Relaxed point defects in MnFeCo6 (Amm2)

Each is one defect in a periodic cell, named by the atoms that it adds and removes. Nearby atoms may have rearranged, and its site needn't be the most stable one. Unless it was free, the lattice is the bulk crystal's, which may come from another functional.

Cu in place of one Mn atom (Co48CuFe8Mn7, net moment 137.3 μB), relaxed in r2SCAN:
64
Lattice="0 5.6765 -7.995 0 5.6765 7.995 8.0085 -5.6765 0" pbc="T T T"
Cu 0.003 5.678 -7.957
Co 4.008 2.841 -7.936
Co 2.01 4.219 -7.946
Fe 6.025 0.002 -5.981
Co 4.011 1.417 -5.96
Co 4.005 4.264 -5.96
Fe 1.992 5.678 -5.981
Co 2.008 2.838 -5.945
Co 6.009 2.842 -5.944
Co 0.004 4.246 -5.949
Co 0.004 7.111 -5.949
Co 6.012 -1.38 -3.951
Co 6.012 1.384 -3.951
Mn 0.004 2.839 -3.955
Mn 4.008 2.841 -3.96
Co 2.004 4.297 -3.951
Co 2.004 7.06 -3.951
Mn 0.004 8.519 -3.955
Co 4.012 0.002 -3.94
Co 2.006 1.384 -3.944
Co 0.004 5.679 -3.945
Co 4.005 5.679 -3.94
Fe 6.008 -2.832 -1.97
Co 4.006 -1.418 -1.964
Co 6.01 0.002 -1.952
Co 0.004 1.433 -1.958
Co 4.006 1.422 -1.964
Fe 2.009 2.844 -1.97
Fe 6.008 2.836 -1.97
Co 0.004 4.261 -1.964
Co 4.01 4.259 -1.963
Co 2.007 5.679 -1.952
Co 0.004 7.096 -1.964
Co 4.01 7.099 -1.964
Fe 2.009 8.513 -1.97
Co 0.004 9.925 -1.958
Co 1.983 0.002 -1.924
Co 6.033 5.679 -1.924
Co 6.006 -4.215 0.049
Mn 4.011 0.002 0.037
Co 2.01 1.462 0.049
Co 6.006 4.219 0.049
Mn 0.004 5.679 0.04
Mn 4.005 5.679 0.037
Co 6.011 -1.454 0.051
Co 6.011 1.458 0.051
Co 0.004 2.82 0.056
Co 4.008 2.84 0.059
Co 2.005 4.223 0.051
Co 2.006 7.134 0.051
Co 0.004 8.538 0.056
Fe 6.01 0.002 2.032
Co 4.005 1.417 2.035
Co 0.004 4.263 2.04
Co 4.011 4.264 2.035
Fe 2.006 5.679 2.032
Co 0.004 7.095 2.04
Co 2.008 2.842 2.051
Co 6.009 2.838 2.051
Mn 4.008 2.84 4.035
Co 6.01 -1.38 4.051
Co 6.01 1.384 4.051
Co 2.006 4.297 4.051
Co 0.004 5.679 4.058

Cu in place of one Fe atom (Co48CuFe7Mn8, net moment 138.2 μB), relaxed in r2SCAN:
64
Lattice="0 5.6765 -7.995 0 5.6765 7.995 8.0085 -5.6765 0" pbc="T T T"
Co 4.011 2.835 -7.939
Mn 0.027 5.679 -7.933
Fe 6.005 0.002 -5.963
Co 4.005 1.418 -5.958
Co 7.985 1.446 -5.948
Co 6.01 2.841 -5.948
Co 2.006 2.873 -5.944
Co 4.036 4.235 -5.948
Mn 8.006 -2.844 -3.952
Mn 4.015 2.832 -3.953
Mn 8.006 2.849 -3.952
Co 0.028 5.679 -3.971
Co 3.985 5.679 -3.97
Co 6.012 -1.377 -3.943
Co 4.008 0.002 -3.937
Co 2.006 1.38 -3.946
Co 6.012 1.382 -3.943
Co 2.006 4.284 -3.938
Co 2.006 7.074 -3.938
Fe 6.01 -2.836 -1.965
Co 4.007 -1.415 -1.955
Co 0.005 1.42 -1.955
Co 4.007 1.42 -1.955
Fe 2.006 2.848 -1.979
Fe 6.01 2.84 -1.965
Co 0 4.262 -1.964
Co 4.012 4.261 -1.964
Co 0 7.096 -1.964
Co 4.012 7.096 -1.964
Fe 2.006 8.51 -1.979
Co 0.005 9.938 -1.955
Co 2.006 0.002 -1.94
Co 6.005 0.002 -1.944
Co 2.006 5.678 -1.946
Co 6.016 5.679 -1.944
Co 2.006 1.505 0.013
Co 2.006 4.228 0.049
Mn 0.001 5.679 0.038
Mn 4.011 5.678 0.038
Co 2.006 7.128 0.048
Co 2.006 9.853 0.014
Co 6.016 -4.223 0.052
Co 6.004 -1.449 0.052
Mn 3.985 0.002 0.062
Co 6.004 1.454 0.052
Co 0.001 2.846 0.056
Co 4.011 2.846 0.056
Co 6.016 4.227 0.052
Co 0.001 8.512 0.056
Cu 2.006 0.002 2.006
Fe 6.016 0.002 2.033
Co 4.035 1.445 2.047
Co 6.01 2.841 2.047
Co 7.985 4.235 2.047
Co 0.006 4.262 2.037
Co 4.005 4.262 2.037
Fe 2.006 5.679 2.029
Co 0.007 7.095 2.037
Co 2.006 2.808 2.051
Mn 4.015 2.849 4.042
Co 2.006 4.301 4.049
Co 6.009 -1.377 4.053
Co 6.009 1.382 4.053
Co 0.004 5.679 4.058

Cu in place of one Co atom (Co47CuFe8Mn8, net moment 139.2 μB), relaxed in r2SCAN:
64
Lattice="0 5.6765 -7.995 0 5.6765 7.995 8.0085 -5.6765 0" pbc="T T T"
Mn 0.004 5.679 -7.956
Co 4.014 2.845 -7.939
Co 2.006 4.225 -7.945
Fe 6.005 0.002 -5.971
Co 4.008 1.418 -5.963
Co 0.003 4.262 -5.958
Co 4.009 4.262 -5.959
Fe 2.006 5.678 -5.972
Co 0.003 7.095 -5.959
Co 2.006 2.847 -5.929
Co 6.01 2.84 -5.949
Co 6.012 -1.376 -3.952
Co 6.012 1.38 -3.952
Mn 0 2.835 -3.962
Mn 4.013 2.834 -3.962
Co 2.006 4.287 -3.969
Co 2.006 7.07 -3.969
Mn 0 8.523 -3.962
Co 4.005 0.002 -3.94
Co 2.006 1.386 -3.945
Co 0.023 5.679 -3.916
Co 3.989 5.678 -3.916
Fe 6.01 -2.836 -1.971
Co 4.006 -1.417 -1.961
Co 7.981 -1.443 -1.967
Co 2.006 0.002 -1.95
Co 0.006 1.421 -1.961
Co 4.006 1.421 -1.961
Co 7.981 1.448 -1.968
Fe 6.01 2.84 -1.971
Fe 2.006 2.868 -1.966
Co 4.04 4.233 -1.968
Fe 2.006 8.489 -1.966
Co 0.006 9.936 -1.961
Co 6.01 0.002 -1.949
Cu 2.006 5.679 -1.911
Co 6.011 5.679 -1.949
Co 6.007 -4.222 0.049
Co 6.014 -1.451 0.049
Mn 4.008 0.002 0.039
Co 2.006 1.455 0.05
Co 6.013 1.455 0.049
Co 6.007 4.226 0.049
Mn 0.029 5.679 0.021
Mn 3.982 5.679 0.02
Co 8.006 -2.841 0.056
Co 4.014 2.836 0.056
Co 8.006 2.845 0.056
Co 2.006 4.177 0.097
Co 2.006 7.181 0.097
Fe 6.015 0.002 2.024
Co 4.009 1.419 2.036
Co 6.01 2.84 2.046
Co 0.004 4.263 2.032
Co 4.008 4.263 2.032
Fe 2.006 5.679 2.03
Co 0.004 7.095 2.032
Co 2.006 2.834 2.066
Co 6.009 -1.376 4.043
Co 6.009 1.381 4.043
Mn 4.013 2.847 4.033
Co 2.006 4.295 4.049
Co 0.007 5.679 4.055
Co 4.04 1.448 6.027
